Relaxed structures from a DFT study of a vacancy of Si in SiC (P63mc); 4H polytype, on the Si site with 4 C at 1.88 to 1.89 Å

They can include metastable forms, forms that only their symmetry keeps from distorting, and reference structures, such as a clean host or a free molecule. Many lattices were held, and may come from another functional. Learned potentials proposed many of the starting structures, and made any amorphous part.

A supercell with the defect (80 C and 79 Si atoms, charge -4), relaxed in r2SCAN:
159
Lattice="-6.1558 10.6622 0 7.6948 -2.6655 -10.0772 -12.3116 -5.3311 0" pbc="T T T"
C -6.158 -5.326 -8.187
C -3.084 -5.334 -8.189
C -7.697 -2.667 -8.189
C -4.616 -2.663 -8.194
C -1.536 -2.665 -8.191
C 1.542 -2.666 -8.192
C 4.618 -2.665 -8.189
C -9.228 -0.002 -8.185
C -6.158 -0.004 -8.188
C -3.075 0.005 -8.189
C 0.005 0.003 -8.183
C 3.076 -0.002 -8.191
C -10.774 2.664 -8.186
C -7.696 2.664 -8.193
C -4.618 2.666 -8.195
C -1.536 2.67 -8.191
C 1.538 2.668 -8.19
C -6.157 5.33 -8.195
C 0.003 5.331 -8.187
C -3.076 5.332 -7.995
Si -4.62 -6.222 -7.558
Si -6.155 -3.554 -7.557
Si -3.073 -3.554 -7.562
Si 0.017 -3.564 -7.571
Si -7.694 -0.889 -7.555
Si -4.612 -0.883 -7.56
Si -1.536 -0.887 -7.563
Si 1.537 -0.905 -7.564
Si 4.613 -0.904 -7.566
Si -9.234 1.778 -7.56
Si -6.143 1.787 -7.568
Si -3.077 1.798 -7.569
Si -0.014 1.785 -7.564
Si 3.071 1.772 -7.563
Si -7.681 4.449 -7.569
Si 1.526 4.45 -7.563
Si -4.576 4.466 -7.582
Si -1.579 4.467 -7.578
Si -3.078 7.061 -7.579
Si -0.015 7.1 -7.565
C -7.697 -6.215 -5.669
C -9.237 -3.557 -5.669
C -6.154 -3.55 -5.67
C -3.079 -3.553 -5.673
C -10.765 -0.889 -5.659
C -7.693 -0.891 -5.663
C -4.616 -0.887 -5.673
C -1.541 -0.889 -5.666
C 1.534 -0.886 -5.661
C -12.314 1.777 -5.657
C -9.236 1.776 -5.66
C -6.161 1.775 -5.671
C -3.078 1.784 -5.667
C 0.001 1.774 -5.66
C -10.777 4.444 -5.664
C -7.701 4.44 -5.672
C -6.151 7.105 -5.668
C -4.647 4.426 -5.649
C -1.508 4.427 -5.643
C -3.078 7.142 -5.644
Si -3.079 5.331 -5.1
Si -6.161 -5.327 -5.035
Si -7.693 -2.671 -5.033
Si -4.614 -2.662 -5.014
Si -1.535 -2.673 -5.037
Si -9.228 -0.003 -5.031
Si -6.15 0.003 -5.035
Si -3.081 0.007 -5.037
Si -0.004 -0.002 -5.035
Si 3.075 -0.004 -5.039
Si -10.777 2.668 -5.032
Si -7.692 2.668 -5.036
Si -4.623 2.671 -5.036
Si -1.536 2.671 -5.032
Si 1.538 2.664 -5.037
Si -9.231 5.335 -5.036
Si -6.155 5.323 -5.036
Si 0 5.324 -5.033
Si -4.612 7.997 -5.033
Si -1.547 8.001 -5.033
C -9.24 -5.335 -3.15
C -7.7 -2.677 -3.168
C -4.616 -2.665 -3.157
C -6.148 0.004 -3.169
C -3.084 0.005 -3.169
C -12.321 5.333 -3.168
C -9.225 5.335 -3.169
C -3.076 5.33 -3.168
C -7.694 7.987 -3.169
C -10.774 -2.667 -3.148
C -12.302 0.005 -3.141
C -9.227 -0.002 -3.143
C -0.009 -0.005 -3.144
C -13.843 2.668 -3.142
C -10.768 2.672 -3.143
C -7.694 2.665 -3.15
C -4.617 2.661 -3.146
C -1.54 2.659 -3.141
C -6.157 5.332 -3.145
C -4.623 7.997 -3.142
Si -10.779 -4.448 -2.515
Si -7.687 -4.44 -2.518
Si -12.314 -1.778 -2.515
Si -9.219 -1.786 -2.502
Si -6.153 -1.78 -2.465
Si -3.078 -1.779 -2.467
Si -13.854 0.887 -2.524
Si -10.763 0.895 -2.509
Si -7.675 0.882 -2.501
Si -4.615 0.875 -2.516
Si -1.556 0.876 -2.499
Si -15.39 3.549 -2.516
Si -12.307 3.571 -2.499
Si -9.228 3.574 -2.501
Si -6.154 3.554 -2.517
Si -3.08 3.556 -2.525
Si -10.773 6.223 -2.466
Si -7.703 6.226 -2.517
Si -4.614 6.216 -2.525
Si -6.174 8.874 -2.499
C -6.323 -1.688 -0.703
C -10.776 6.029 -0.703
C -9.058 8.985 -0.703
C -10.778 -4.447 -0.622
C -12.319 -1.765 -0.622
C -9.27 -1.789 -0.614
C -13.858 0.875 -0.625
C -10.767 0.895 -0.618
C -7.689 0.915 -0.613
C -4.615 0.886 -0.627
C -1.531 0.923 -0.61
C -15.378 3.549 -0.622
C -12.332 3.528 -0.612
C -9.205 3.546 -0.612
C -6.15 3.557 -0.622
C -3.084 3.554 -0.624
C -13.855 6.215 -0.63
C -7.691 6.221 -0.627
C -4.611 6.217 -0.624
C -6.12 8.872 -0.61
Si -13.851 -2.657 -0.002
Si -10.784 -2.665 -0.003
Si -7.649 -2.644 -0.025
Si -6.15 -0.06 -0.024
Si -3.079 -0.053 -0.022
Si -12.306 0.007 -0.006
Si -9.217 -0.005 -0.009
Si -0.012 -0.009 -0.006
Si -4.621 2.647 -0.009
Si -16.917 2.667 -0.002
Si -13.846 2.655 -0.003
Si -10.764 2.685 -0.007
Si -7.695 2.664 0
Si -15.378 5.336 -0.009
Si -6.169 5.339 -0.009
Si -3.083 5.323 -0.004
Si -12.267 5.359 -0.025
Si -9.28 5.365 -0.024
Si -7.739 8.02 -0.021
